Crystal record: FeAg5PdCu2 (Fmm2)

This crystal was built from FePd6Cu2 (Fmmm; itself a constructed crystal) by replacing 83.3% of the Pd by Ag in an ordered pattern.

The geometry is from PBEsol (VASP, 500 eV cutoff) under symmetry constraints. Values from the machine-learned potential MACE-MPA-0 follow a separate relaxation.

Computing times, on virtual CPUs of a shared AMD EPYC server
Method | k-points | One run
PBEsol (VASP) | 9×9×9 | not given
MACE-MPA-0 | n/a | under 1 s on 1 CPU
PBEsol+DMFT (w2dynamics) | 10×10×10 | 17 min on 16 CPUs
One run is the wall time to compute the 9-atom cell from scratch, at fixed geometry with those k-points, plus any analysis of its bands, orbitals and charges, which differs between methods. DMFT's k-points and times are for primitive cells, which can have fewer atoms, and one run covers its bands and all the iterations of its loop.

The density of states is a broadened average over interpolated bands, and can be 20% or more from the value at the Fermi level itself. The spins were started parallel, and another order may lie lower.

The crystal is orthorhombic (Fmm2). Its primitive cell in POSCAR format:
FeAg5PdCu2
1.0
3.9219 0 0
-1.9609 -5.6867 0
-1.9609 0 -5.9603
Fe Cu Pd Ag
1 2 1 5
Direct
0.0056 0.0112 0
0.6643 0.0008 0.3279
0.3364 0.0008 0.6721
0.6525 0.305 0
0.3389 0.6778 0
0.6762 0.6837 0.6686
0.3268 0.3185 0.335
0.9918 0.3185 0.665
0.0075 0.6837 0.3314

Property | Method and value
Formation energy (eV/atom) | PBEsol gives 0.122, MACE-MPA-0 gives 0.110
Spin moment per atom (μB) | PBEsol gives 0.36
Volume per atom (Å³) | PBEsol gives 14.77, MACE-MPA-0 gives 15.85
Bulk modulus (GPa) | MACE-MPA-0 gives 102
Density of states within 0.4 eV of E_F (states/eV per atom) | PBEsol gives 0.63

It has no band gap in PBEsol. Dynamical mean-field theory (PBEsol+DMFT in w2dynamics; U = 6.6 eV and J = 0.82 eV on Fe d; U = 5.1 eV and J = 0.7 eV on Pd d) describes the paramagnet at 600 K. Such results depend on U and J. The paramagnet is a bad metal, in which d electrons of Fe scatter too strongly to form quasiparticles, so it has no mass enhancement. It has unscreened d moments of up to 2.7 μB.

At 0 K, MACE-MPA-0 finds no imaginary vibration in a supercell of 72 atoms. In PBEsol it is unstable against its elements.